Relaxed structures: Sr4TaTi3O12

One point defect at a time was put into Sr4TaTi3O12: O vacancy (next to 2 Ti); Ti vacancy. The perfect cell has 40 atoms. Its lattice was held, and the atoms relaxed.

Sr4TaTi3O12 (Im-3m), relaxed in r2SCAN:
{"group": "Im-3m", "cell": {"a": 7.887}, "sites": [["O", "12d", 0, 0.25, 0.5], ["O", "12e", 0, 0, 0.2498], ["Sr", "8c", 0.25, 0.25, 0.25], ["Ta", "2a", 0, 0, 0], ["Ti", "6b", 0, 0, 0.5]]}

Sr4TaTi3O12 (Im-3m), relaxed in PBEsol:
{"group": "Im-3m", "cell": {"a": 7.855}, "sites": [["O", "12d", 0, 0.25, 0.5], ["O", "12e", 0, 0, 0.2504], ["Sr", "8c", 0.25, 0.25, 0.25], ["Ta", "2a", 0, 0, 0], ["Ti", "6b", 0, 0, 0.5]]}

A neutral O vacancy (next to 2 Ti) in Sr4TaTi3O12 (Im-3m), 40-atom cell, relaxed in r2SCAN:
{"group": "P-4m2", "cell": {"a": 7.887, "c": 7.887}, "sites": [["O", "1a", 0, 0, 0], ["O", "1c", 0.5, 0.5, 0.5], ["O", "1d", 0, 0, 0.5], ["O", "2g", 0, 0.5, 0.0003], ["O", "2g", 0, 0.5, 0.4998], ["O", "4j", 0, 0.2501, 0.7491], ["O", "4j", 0, 0.2502, 0.251], ["O", "4k", 0.2514, 0.5, 0.2442], ["O", "4k", 0.2527, 0.5, 0.7569], ["Sr", "4h", 0.2455, 0.2455, 0], ["Sr", "4i", 0.2474, 0.2474, 0.5], ["Ta", "2g", 0, 0.5, 0.249], ["Ti", "2e", 0, 0, 0.2508], ["Ti", "2f", 0.5, 0.5, 0.2541], ["Ti", "2g", 0, 0.5, 0.7513]]}

A neutral O vacancy (next to 2 Ti) in Sr4TaTi3O12 (Im-3m), 40-atom cell, relaxed in PBEsol:
{"group": "P-4m2", "cell": {"a": 7.855, "c": 7.855}, "sites": [["O", "1a", 0, 0, 0], ["O", "1c", 0.5, 0.5, 0.5], ["O", "1d", 0, 0, 0.5], ["O", "2g", 0, 0.5, 0.5005], ["O", "2g", 0, 0.5, 0.9996], ["O", "4j", 0, 0.2495, 0.251], ["O", "4j", 0, 0.25, 0.7491], ["O", "4k", 0.2523, 0.5, 0.2436], ["O", "4k", 0.2531, 0.5, 0.7576], ["Sr", "4h", 0.2446, 0.2446, 0], ["Sr", "4i", 0.2465, 0.2465, 0.5], ["Ta", "2g", 0, 0.5, 0.2489], ["Ti", "2e", 0, 0, 0.2508], ["Ti", "2f", 0.5, 0.5, 0.2562], ["Ti", "2g", 0, 0.5, 0.7514]]}

A neutral Ti vacancy in Sr4TaTi3O12 (Im-3m), 40-atom cell, relaxed in r2SCAN:
{"group": "P4/mmm", "cell": {"a": 7.887, "c": 7.887}, "sites": [["O", "2g", 0, 0, 0.2424], ["O", "2h", 0.5, 0.5, 0.2504], ["O", "4i", 0, 0.5, 0.2474], ["O", "4l", 0, 0.2516, 0], ["O", "4m", 0, 0.2656, 0.5], ["O", "4n", 0.2498, 0.5, 0], ["O", "4o", 0.2512, 0.5, 0.5], ["Sr", "8r", 0.2381, 0.2381, 0.263], ["Ta", "1a", 0, 0, 0], ["Ta", "1d", 0.5, 0.5, 0.5], ["Ti", "1c", 0.5, 0.5, 0], ["Ti", "2e", 0, 0.5, 0.5], ["Ti", "2f", 0, 0.5, 0]]}

A neutral Ti vacancy in Sr4TaTi3O12 (Im-3m), 40-atom cell, relaxed in PBEsol:
{"group": "P4/mmm", "cell": {"a": 7.855, "c": 7.855}, "sites": [["O", "2g", 0, 0, 0.2439], ["O", "2h", 0.5, 0.5, 0.25], ["O", "4i", 0, 0.5, 0.2477], ["O", "4l", 0, 0.2518, 0], ["O", "4m", 0, 0.2646, 0.5], ["O", "4n", 0.2497, 0.5, 0], ["O", "4o", 0.2506, 0.5, 0.5], ["Sr", "8r", 0.2378, 0.2378, 0.2636], ["Ta", "1a", 0, 0, 0], ["Ta", "1d", 0.5, 0.5, 0.5], ["Ti", "1c", 0.5, 0.5, 0], ["Ti", "2e", 0, 0.5, 0.5], ["Ti", "2f", 0, 0.5, 0]]}
